Relaxed structures: KLi2LuSb2

In KLi2LuSb2, one Li atom in 18 was replaced by Na or Mg. All runs used one cell of 54 atoms, in which the atoms and the lattice relaxed.

KLi2LuSb2 (P-3m1), relaxed in r2SCAN (our DFT code):
{"group": "P-3m1", "cell": {"a": 4.633, "c": 8.63}, "sites": [["K", "1a", 0, 0, 0], ["Li", "2d", "1/3", "2/3", 0.7075], ["Lu", "1b", 0, 0, 0.5], ["Sb", "2d", "1/3", "2/3", 0.3022]]}

KLi2LuSb2 (P-3m1), relaxed in PBEsol (our DFT code):
{"group": "P-3m1", "cell": {"a": 4.618, "c": 8.432}, "sites": [["K", "1a", 0, 0, 0], ["Li", "2d", "1/3", "2/3", 0.2997], ["Lu", "1b", 0, 0, 0.5], ["Sb", "2d", "1/3", "2/3", 0.6962]]}

KLi2LuSb2 (P-3m1), relaxed in r2SCAN+D3(BJ)-ATM+SOC (our DFT code):
{"group": "P-3m1", "cell": {"a": 4.607, "c": 8.505}, "sites": [["K", "1a", 0, 0, 0], ["Li", "2d", "1/3", "2/3", 0.7097], ["Lu", "1b", 0, 0, 0.5], ["Sb", "2d", "1/3", "2/3", 0.3]]}

Na substituting for Li in KLi2LuSb2 (P-3m1), 1 in 18, relaxed in r2SCAN (our DFT code):
{"group": "R3m", "cell": {"a": 13.969, "c": 25.637}, "sites": [["K", "9b", 0.0837, 0.5419, 0.5547], ["K", "9b", 0.1083, 0.5541, 0.8893], ["K", "9b", 0.1083, 0.5542, 0.2227], ["Li", "3a", 0, 0, 0.3186], ["Li", "3a", 0, 0, 0.6428], ["Li", "9b", 0.2211, 0.4423, 0.1207], ["Li", "9b", 0.2218, 0.4437, 0.4627], ["Li", "9b", 0.2222, 0.4444, 0.7861], ["Li", "18c", 0.0013, 0.3342, 0.327], ["Lu", "9b", 0.1065, 0.213, 0.0538], ["Lu", "9b", 0.1075, 0.215, 0.7238], ["Lu", "9b", 0.1107, 0.2213, 0.3905], ["Na", "3a", 0, 0, 0.9385], ["Sb", "3a", 0, 0, 0.1252], ["Sb", "3a", 0, 0, 0.4578], ["Sb", "3a", 0, 0, 0.7984], ["Sb", "9b", 0.2196, 0.1098, 0.6575], ["Sb", "9b", 0.2208, 0.4416, 0.6571], ["Sb", "9b", 0.2217, 0.1109, 0.3247], ["Sb", "18c", 0.0006, 0.3336, 0.7877]]}

Na substituting for Li in KLi2LuSb2 (P-3m1), 1 in 18, relaxed in PBEsol (our DFT code):
{"group": "R3m", "cell": {"a": 13.902, "c": 25.14}, "sites": [["K", "9b", 0.0825, 0.5413, 0.5546], ["K", "9b", 0.1081, 0.554, 0.2226], ["K", "9b", 0.1092, 0.5546, 0.8895], ["Li", "3a", 0, 0, 0.3224], ["Li", "3a", 0, 0, 0.6427], ["Li", "9b", 0.2211, 0.4422, 0.1189], ["Li", "9b", 0.222, 0.4439, 0.4616], ["Li", "9b", 0.2222, 0.1111, 0.1179], ["Li", "18c", 0.0012, 0.3342, 0.3282], ["Lu", "9b", 0.1063, 0.2127, 0.0537], ["Lu", "9b", 0.1072, 0.2144, 0.7239], ["Lu", "9b", 0.1111, 0.5555, 0.0573], ["Na", "3a", 0, 0, 0.9375], ["Sb", "3a", 0, 0, 0.1254], ["Sb", "3a", 0, 0, 0.457], ["Sb", "3a", 0, 0, 0.7986], ["Sb", "9b", 0.2195, 0.1098, 0.6579], ["Sb", "9b", 0.2207, 0.4413, 0.6577], ["Sb", "9b", 0.222, 0.111, 0.3255], ["Sb", "18c", 0.0009, 0.3337, 0.7873]]}

Na substituting for Li in KLi2LuSb2 (P-3m1), 1 in 18, relaxed in r2SCAN+D3(BJ)-ATM+SOC (our DFT code):
{"group": "R3m", "cell": {"a": 13.888, "c": 25.283}, "sites": [["K", "9b", 0.084, 0.542, 0.555], ["K", "9b", 0.1076, 0.5538, 0.8894], ["K", "9b", 0.1077, 0.5539, 0.2228], ["Li", "3a", 0, 0, 0.3164], ["Li", "3a", 0, 0, 0.6409], ["Li", "9b", 0.2212, 0.4424, 0.1216], ["Li", "9b", 0.2218, 0.4436, 0.4635], ["Li", "9b", 0.2222, 0.4444, 0.7866], ["Li", "18c", 0.0013, 0.3341, 0.3267], ["Lu", "9b", 0.1065, 0.213, 0.0538], ["Lu", "9b", 0.1073, 0.2147, 0.7237], ["Lu", "9b", 0.1104, 0.2208, 0.3905], ["Na", "3a", 0, 0, 0.9366], ["Sb", "3a", 0, 0, 0.1261], ["Sb", "3a", 0, 0, 0.459], ["Sb", "3a", 0, 0, 0.7992], ["Sb", "9b", 0.2197, 0.1098, 0.6567], ["Sb", "9b", 0.2209, 0.4418, 0.6563], ["Sb", "9b", 0.2215, 0.1107, 0.3241], ["Sb", "18c", 0.0006, 0.3336, 0.7882]]}

Na substituting for Li in KLi2LuSb2 (P-3m1), 1 in 18, relaxed in HSE06 (VASP):
{"group": "R3m", "cell": {"a": 13.978, "c": 25.702}, "sites": [["K", "9b", 0.0828, 0.5414, 0.5546], ["K", "9b", 0.1084, 0.5542, 0.8893], ["K", "9b", 0.1086, 0.5543, 0.2227], ["Li", "3a", 0, 0, 0.319], ["Li", "3a", 0, 0, 0.6434], ["Li", "9b", 0.2211, 0.4422, 0.1202], ["Li", "9b", 0.2218, 0.4436, 0.4625], ["Li", "9b", 0.2222, 0.4444, 0.7854], ["Li", "18c", 0.0013, 0.3343, 0.3275], ["Lu", "9b", 0.1065, 0.2129, 0.0538], ["Lu", "9b", 0.1073, 0.2146, 0.7239], ["Lu", "9b", 0.1107, 0.2214, 0.3904], ["Na", "3a", 0, 0, 0.9389], ["Sb", "3a", 0, 0, 0.1255], ["Sb", "3a", 0, 0, 0.4577], ["Sb", "3a", 0, 0, 0.7987], ["Sb", "9b", 0.2197, 0.1098, 0.6573], ["Sb", "9b", 0.2205, 0.441, 0.6572], ["Sb", "9b", 0.2219, 0.1109, 0.3247], ["Sb", "18c", 0.0007, 0.3336, 0.7875]]}

Mg substituting for Li in KLi2LuSb2 (P-3m1), 1 in 18, relaxed in r2SCAN (our DFT code):
{"group": "R3m", "cell": {"a": 13.925, "c": 25.911}, "sites": [["K", "9b", 0.1071, 0.5535, 0.223], ["K", "9b", 0.1093, 0.2186, 0.2207], ["K", "9b", 0.1099, 0.5549, 0.5553], ["Li", "3a", 0, 0, 0.3162], ["Li", "3a", 0, 0, 0.6459], ["Li", "9b", 0.2199, 0.1099, 0.4666], ["Li", "9b", 0.2219, 0.4438, 0.7832], ["Li", "9b", 0.2221, 0.4442, 0.4582], ["Li", "18c", 0.0007, 0.3357, 0.9862], ["Lu", "9b", 0.094, 0.547, 0.7238], ["Lu", "9b", 0.1082, 0.2164, 0.7219], ["Lu", "9b", 0.1092, 0.2185, 0.3895], ["Mg", "3a", 0, 0, 0.0023], ["Sb", "3a", 0, 0, 0.1184], ["Sb", "3a", 0, 0, 0.4562], ["Sb", "3a", 0, 0, 0.7897], ["Sb", "9b", 0.2198, 0.1099, 0.3209], ["Sb", "9b", 0.2201, 0.4403, 0.6559], ["Sb", "9b", 0.2217, 0.1108, 0.6559], ["Sb", "18c", 0.0009, 0.3323, 0.4549]]}

Mg substituting for Li in KLi2LuSb2 (P-3m1), 1 in 18, relaxed in PBEsol (our DFT code):
{"group": "R3m", "cell": {"a": 13.873, "c": 25.334}, "sites": [["K", "9b", 0.1067, 0.5534, 0.2226], ["K", "9b", 0.1079, 0.554, 0.5552], ["K", "9b", 0.1108, 0.2216, 0.2213], ["Li", "3a", 0, 0, 0.3145], ["Li", "3a", 0, 0, 0.6457], ["Li", "9b", 0.2207, 0.1103, 0.4633], ["Li", "9b", 0.2218, 0.4435, 0.7839], ["Li", "9b", 0.2218, 0.4436, 0.4566], ["Li", "18c", 0.0007, 0.3357, 0.9905], ["Lu", "9b", 0.0994, 0.5497, 0.7236], ["Lu", "9b", 0.1076, 0.2152, 0.722], ["Lu", "9b", 0.1084, 0.2169, 0.3893], ["Mg", "3a", 0, 0, 0.9972], ["Sb", "3a", 0, 0, 0.1188], ["Sb", "3a", 0, 0, 0.4572], ["Sb", "3a", 0, 0, 0.7905], ["Sb", "9b", 0.2198, 0.4395, 0.6551], ["Sb", "9b", 0.2198, 0.1099, 0.3217], ["Sb", "9b", 0.2217, 0.1109, 0.6563], ["Sb", "18c", 0.0005, 0.3347, 0.1201]]}

Mg substituting for Li in KLi2LuSb2 (P-3m1), 1 in 18, relaxed in r2SCAN+D3(BJ)-ATM+SOC (our DFT code):
{"group": "R3m", "cell": {"a": 13.848, "c": 25.528}, "sites": [["K", "9b", 0.1066, 0.5533, 0.2229], ["K", "9b", 0.1092, 0.2185, 0.2206], ["K", "9b", 0.1096, 0.5548, 0.5554], ["Li", "3a", 0, 0, 0.3153], ["Li", "3a", 0, 0, 0.6442], ["Li", "9b", 0.22, 0.11, 0.4679], ["Li", "9b", 0.2218, 0.4437, 0.7834], ["Li", "9b", 0.2221, 0.4442, 0.459], ["Li", "18c", 0.0008, 0.3358, 0.9857], ["Lu", "9b", 0.0941, 0.5471, 0.7237], ["Lu", "9b", 0.108, 0.216, 0.7219], ["Lu", "9b", 0.1091, 0.2183, 0.3895], ["Mg", "3a", 0, 0, 0.0015], ["Sb", "3a", 0, 0, 0.1191], ["Sb", "3a", 0, 0, 0.4572], ["Sb", "3a", 0, 0, 0.7907], ["Sb", "9b", 0.2197, 0.1098, 0.3202], ["Sb", "9b", 0.22, 0.4401, 0.6552], ["Sb", "9b", 0.2217, 0.1108, 0.655], ["Sb", "18c", 0.0009, 0.3352, 0.1223]]}

Mg substituting for Li in KLi2LuSb2 (P-3m1), 1 in 18, relaxed in HSE06 (VASP):
{"group": "R3m", "cell": {"a": 13.934, "c": 25.976}, "sites": [["K", "9b", 0.1072, 0.5536, 0.223], ["K", "9b", 0.1089, 0.5544, 0.5553], ["K", "9b", 0.1101, 0.2201, 0.2207], ["Li", "3a", 0, 0, 0.3137], ["Li", "3a", 0, 0, 0.646], ["Li", "9b", 0.2203, 0.1101, 0.4655], ["Li", "9b", 0.2218, 0.4436, 0.4577], ["Li", "9b", 0.2218, 0.4437, 0.7835], ["Li", "18c", 0.0008, 0.3359, 0.9878], ["Lu", "9b", 0.0961, 0.548, 0.7235], ["Lu", "9b", 0.1081, 0.2162, 0.7221], ["Lu", "9b", 0.1084, 0.2168, 0.3894], ["Mg", "3a", 0, 0, 0.0004], ["Sb", "3a", 0, 0, 0.118], ["Sb", "3a", 0, 0, 0.4573], ["Sb", "3a", 0, 0, 0.7905], ["Sb", "9b", 0.2195, 0.1097, 0.321], ["Sb", "9b", 0.2201, 0.4401, 0.6556], ["Sb", "9b", 0.2217, 0.1109, 0.6561], ["Sb", "18c", 0.0008, 0.3324, 0.4545]]}
